Relaxed surfaces of TaZr2ScO8 (P-1)

Miller indices refer to the conventional cell with roughly a = 10.0 Å, b = 5.2 Å, c = 5.0 Å, alpha = 90.2°, beta = 90.5°, gamma = 90.1°. A slab's termination, or an adsorbate's site, needn't be the most stable one. Unless it was free, the lattice is the bulk crystal's, which may come from another functional.

A (21-1) slab (64 O, 8 Sc, 8 Ta and 16 Zr atoms), relaxed in r2SCAN:
96
Lattice="7.2278 0 0 -0.3172 12.2302 0 0 0 26.2227" pbc="T T F"
O 4.454 4.962 7.556
O 5.143 0.036 7.751
O 6.04 2.794 7.832
O 7.038 5.978 7.789
O 2.82 2.341 7.863
O 2.166 9.038 7.882
O 5.884 8.774 7.964
O 2.46 6.58 8.351
O 0.509 11.989 8.377
Ta 4.496 1.686 8.524
Zr 0.638 7.698 8.537
Sc 2.759 4.494 8.612
Sc 0.574 1.849 8.716
Ta 5.916 4.749 8.66
Zr 3.986 7.88 8.741
Zr 5.924 10.728 8.699
Zr 2.082 10.771 8.967
O 0.703 3.882 9.213
O 4.062 9.96 9.309
O 4.251 3.472 9.64
O 5.169 6.451 9.625
O 0.417 9.689 9.586
O 3.44 0.431 9.708
O 6.136 1.396 9.887
O 0.677 7.086 10.439
O 1.493 2.063 10.653
O 2.391 5.015 10.719
O 3.205 8.014 10.703
O 6.204 4.544 10.837
O 5.774 11.07 10.78
O 2.179 10.708 11.058
Ta 0.784 3.822 11.295
O 5.863 8.644 11.411
Sc 6.094 6.632 11.544
Zr 2.644 0.628 11.631
Sc 4.117 3.943 11.65
Zr 4.171 9.804 11.568
Zr 0.258 9.94 11.73
Zr 5.988 0.75 11.782
Ta 2.169 6.759 11.857
O 4.295 1.937 11.951
O 0.386 12.054 12.216
O 4.055 6.073 12.3
O 6.99 2.611 12.529
O 0.561 5.627 12.472
O 4.038 11.725 12.469
O 1.409 8.449 12.591
O 2.305 3.577 12.736
O 4.131 9.129 13.486
O 5.027 4.258 13.632
O 6.674 10.095 13.693
O 2.398 0.982 13.754
O 5.875 7.08 13.751
O 2.381 6.634 13.923
O 6.05 0.652 14.006
O 2.14 10.769 14.271
Ta 4.267 5.948 14.366
Zr 0.448 11.956 14.441
Zr 6.178 2.767 14.492
Sc 2.319 8.764 14.573
Zr 3.792 12.079 14.592
Zr 2.265 2.903 14.654
Sc 0.341 6.074 14.679
O 0.572 4.062 14.812
Ta 5.652 8.884 14.928
O 4.257 1.999 15.165
O 0.662 1.637 15.443
O 0.232 8.163 15.386
O 3.231 4.693 15.519
O 4.045 7.692 15.504
O 4.943 10.644 15.57
O 5.759 5.621 15.784
O 0.3 11.311 16.336
O 3.313 0.045 16.515
O 6.019 3.017 16.637
O 1.267 6.256 16.598
O 2.184 9.235 16.582
O 2.374 2.746 16.914
O 5.733 8.824 17.01
Zr 4.354 1.935 17.256
Zr 0.512 1.978 17.524
Zr 2.45 4.827 17.482
Sc 5.862 10.858 17.507
Ta 0.519 7.957 17.563
Sc 3.677 8.213 17.611
Zr 5.797 5.009 17.685
Ta 1.94 11.02 17.699
O 5.927 0.718 17.846
O 3.976 6.126 17.872
O 4.27 3.669 18.341
O 0.552 3.933 18.259
O 6.626 6.729 18.434
O 0.396 9.913 18.391
O 3.615 10.365 18.36
O 1.61 0.44 18.472
O 1.982 7.745 18.667

A (2-11) slab (64 O, 8 Sc, 8 Ta and 16 Zr atoms), relaxed in r2SCAN:
96
Lattice="7.2278 0 0 0.2107 12.3883 0 0 0 26.2717" pbc="T T F"
O 3 6.751 7.513
O 5.932 5.5 7.745
O 4.86 8.983 7.761
O 1.049 2.461 8.044
O 1.177 9.169 8.02
O 3.894 11.798 7.954
O 4.347 2.501 8.055
Sc 6.685 3.852 8.545
O 1.353 4.849 8.502
O 6.533 11.903 8.532
Zr 4.676 6.708 8.612
Zr 1.387 7.031 8.608
Zr 3.193 9.905 8.626
Zr 6.471 9.771 8.763
Ta 4.612 0.751 8.886
Ta 2.621 3.386 8.911
Sc 0.778 0.705 9.086
O 6.539 7.705 9.306
O 2.784 1.402 9.51
O 3.868 4.824 9.51
O 6.314 1.78 9.699
O 2.866 8.072 9.653
O 1.959 11.229 9.815
O 4.782 10.082 10.018
O 6.51 4.484 10.432
O 1.994 3.35 10.721
O 1.133 6.562 10.686
O 4.545 0.308 10.821
O 0.166 9.622 10.814
O 4.697 6.868 10.922
O 0.82 0.694 11.193
O 4.651 2.712 11.504
Zr 4.741 4.765 11.547
Zr 6.59 7.718 11.454
Sc 2.861 1.537 11.639
Ta 1.247 11.033 11.636
Ta 6.177 1.385 11.741
Zr 2.745 7.616 11.691
Zr 0.832 4.698 11.825
O 2.759 9.667 11.874
Sc 4.567 10.814 11.88
O 6.587 11.743 12.199
O 2.778 5.471 12.299
O 7.228 2.809 12.551
O 6.336 5.814 12.554
O 2.882 12.04 12.582
O 5.514 9.018 12.705
O 1.006 7.805 12.83
O 2.686 2.414 13.441
O 5.407 1.201 13.567
O 4.585 4.405 13.717
O 3.692 7.41 13.72
O 1.022 10.568 13.69
O 0.915 4.748 13.972
O 4.544 10.864 14.073
O 0.934 0.552 14.398
Zr 2.861 5.522 14.447
Sc 6.564 11.793 14.392
Ta 4.743 8.834 14.531
Zr 0.948 2.603 14.581
Sc 0.831 8.682 14.632
Ta 2.656 11.574 14.635
Zr 6.179 5.455 14.724
Zr 4.33 2.501 14.818
O 6.269 7.507 14.768
O 2.873 9.525 15.078
O 6.224 3.351 15.349
O 3.527 0.597 15.458
O 6.376 9.911 15.451
O 2.56 3.657 15.586
O 1.699 6.869 15.55
O 4.411 5.735 15.84
O 6.138 0.137 16.253
O 1.945 11.379 16.457
O 0.826 2.147 16.619
O 4.607 8.439 16.573
O 7.053 5.395 16.761
O 0.908 8.817 16.762
O 4.381 2.514 16.965
Sc 2.914 9.514 17.185
Ta 1.071 6.833 17.361
Ta 6.309 9.468 17.386
Zr 4.45 0.448 17.509
Zr 0.5 0.314 17.646
Zr 2.305 3.188 17.664
Zr 6.245 3.511 17.66
Sc 4.235 6.367 17.726
O 4.598 10.704 17.74
O 2.339 5.37 17.77
O 6.573 7.718 18.216
O 2.643 7.758 18.228
O 2.515 1.05 18.252
O 7.237 10.81 18.317
O 6.06 1.236 18.51
O 4.989 4.719 18.526
O 0.693 3.468 18.759

A (-211) slab (64 O, 8 Sc, 8 Ta and 16 Zr atoms), relaxed in r2SCAN:
96
Lattice="7.2694 0 0 0.3944 12.2502 0 0 0 26.1365" pbc="T T F"
O 6.68 4.785 7.565
O 3.874 6.132 7.612
O 5.963 12.078 7.649
O 4.44 2.607 7.738
O 1.293 2.647 7.882
O 1.474 8.944 7.875
O 5.059 8.749 7.974
O 3.045 12.231 8.362
Sc 6.127 1.521 8.509
O 1.225 6.412 8.479
Zr 3.121 7.666 8.476
Sc 4.853 4.752 8.58
Ta 2.95 1.939 8.705
Ta 0.837 4.433 8.676
Zr 6.961 7.876 8.749
Zr 5.023 10.707 8.661
Zr 1.537 10.781 8.91
O 2.939 3.993 9.257
O 6.865 9.974 9.267
O 3.235 9.775 9.518
O 0.15 0.341 9.606
O 6.675 3.411 9.654
O 5.667 6.545 9.684
O 4.557 1.354 9.884
O 3.157 7.025 10.434
O 2.078 1.999 10.53
O 0.423 8.114 10.625
O 1.016 4.893 10.664
O 5.153 11.023 10.777
O 4.877 4.573 11.011
O 1.465 10.717 11.011
Sc 2.865 3.797 11.399
Zr 0.936 0.601 11.511
Ta 4.782 6.585 11.54
O 5.05 8.541 11.46
Zr 6.778 9.822 11.501
Ta 6.737 3.96 11.622
Zr 3.381 9.95 11.69
Zr 4.816 0.697 11.79
O 6.521 2 11.822
Sc 1.435 6.785 11.781
O 3.247 12.078 12.121
O 6.69 6.026 12.19
O 6.902 11.753 12.447
O 3.19 5.686 12.516
O 3.819 2.42 12.582
O 2.206 8.602 12.649
O 1.108 3.624 12.748
O 6.949 9.049 13.389
O 5.85 4.071 13.488
O 4.867 6.988 13.621
O 4.238 10.254 13.555
O 1.155 0.921 13.689
O 1.367 6.648 13.946
O 4.81 0.596 14.016
O 1.535 10.673 14.314
Zr 3.24 11.976 14.347
Zr 4.675 2.724 14.447
Sc 6.622 5.889 14.356
Ta 1.32 8.713 14.515
Zr 1.278 2.852 14.636
Ta 3.275 6.088 14.596
Zr 7.121 12.073 14.625
O 3.007 4.132 14.676
Sc 5.192 8.877 14.737
O 6.592 1.957 15.125
O 3.18 8.101 15.125
O 2.904 1.65 15.359
O 0.364 4.56 15.512
O 7.04 7.781 15.472
O 5.979 10.675 15.606
O 4.899 5.649 15.702
O 3.499 11.32 16.252
O 0.243 0.083 16.531
O 2.39 6.129 16.453
O 1.381 9.263 16.482
O 4.822 2.899 16.619
O 1.192 2.699 16.87
O 5.118 8.681 16.879
Zr 6.52 1.893 17.226
Zr 1.096 4.798 17.388
Ta 5.107 10.735 17.432
Zr 3.034 1.967 17.476
Ta 7.22 8.241 17.46
Sc 3.204 7.922 17.557
Sc 1.93 11.152 17.627
Zr 4.936 5.008 17.661
O 6.831 6.262 17.658
O 5.011 0.443 17.774
O 2.998 3.925 18.162
O 6.583 3.73 18.262
O 6.763 10.026 18.254
O 3.617 10.067 18.398
O 2.094 0.596 18.487
O 4.183 6.542 18.525
O 1.377 7.889 18.571
